Relaxed structures: P6222 TaGe2(0001) on Fm-3m VH2(111)

1 cell of TaGe2(0001) on 3 of VH2(111), with [2-1-10] along [1-21]; the film is strained by +3.5% and +3.5% in the plane and −1.5% along its normal. The learned potential PET-MAD placed the film on the substrate, for up to three pairs of terminations. DFT then relaxed up to 6 Å on each side of the interface, with the rest of the substrate held and the rest of the film rigid, and the same atoms of each slab alone.

The interface (12 Ge, 24 H, 6 Ta and 12 V atoms), relaxed in r2SCAN+rVV10:
54
Lattice="0 5.1216 0 -4.4354 -2.5608 0 0 0 34.56" pbc="T T F"
H -2.957 1.697 6.638
H 0 1.697 6.638
H -1.478 4.258 6.638
V -2.956 -0.009 7.407
V -4.434 2.552 7.407
V -1.477 2.552 7.407
H -1.48 0.845 7.933
H -2.958 3.406 7.933
H -0.001 3.406 7.933
H -2.959 -0.002 9.147
H -1.48 2.558 9.147
H -0.002 5.119 9.147
V -2.959 -1.708 9.755
V -1.481 0.852 9.755
V -0.003 3.413 9.755
H -2.96 1.705 10.346
H -0.003 1.705 10.346
H -1.481 4.265 10.346
H -4.426 0.842 11.558
H -1.473 0.854 11.56
H -2.941 3.413 11.562
V -4.423 -0.866 12.164
V -2.959 1.707 12.164
V -1.456 4.271 12.157
H -2.942 -0.008 12.714
H -1.467 2.559 12.703
H -4.422 2.555 12.835
H -4.433 -0.933 13.976
H -2.969 1.707 13.951
H -1.404 4.306 13.975
V -2.953 -0.03 14.494
V -1.448 2.571 14.479
V -4.419 2.541 14.882
H -2.883 3.39 14.966
H -4.373 0.778 15.073
H -1.567 0.918 15.198
Ge -3.816 -1.079 16.853
Ta -2.336 1.362 16.949
Ge -1.022 3.852 16.853
Ge -1.58 0.092 19.11
Ge -3.182 2.641 19.09
Ta -0.164 2.645 19.129
Ta -2.377 -1.198 21.289
Ge -0.897 1.338 21.334
Ge -3.854 1.401 21.328
Ta -2.38 1.368 23.547
Ge -0.895 3.94 23.548
Ge -3.86 -1.203 23.551
Ge -1.614 0.12 25.706
Ge -3.134 2.613 25.707
Ta -0.159 2.646 25.78
Ta -2.373 -1.194 27.743
Ge -1.005 1.302 27.988
Ge -3.735 1.433 27.984

The strained slab of P6222 TaGe2(0001) alone (12 Ge and 6 Ta atoms), relaxed in r2SCAN+rVV10:
18
Lattice="0 5.1216 0 -4.4354 -2.5608 0 0 0 25.6" pbc="T T F"
Ge -4.104 -0.368 6.857
Ge -1.463 3.993 7.031
Ta -2.172 1.446 7.418
Ge -3.191 2.714 9.386
Ge -1.566 0.065 9.478
Ta -0.215 2.663 9.512
Ta -2.35 -1.219 11.683
Ge -0.877 1.345 11.693
Ge -3.805 1.402 11.662
Ge -3.826 -1.193 13.907
Ta -2.346 1.378 13.903
Ge -0.861 3.95 13.905
Ge -1.58 0.131 16.062
Ge -3.1 2.623 16.064
Ta -0.126 2.657 16.137
Ta -2.339 -1.183 18.1
Ge -0.972 1.312 18.345
Ge -3.701 1.443 18.34
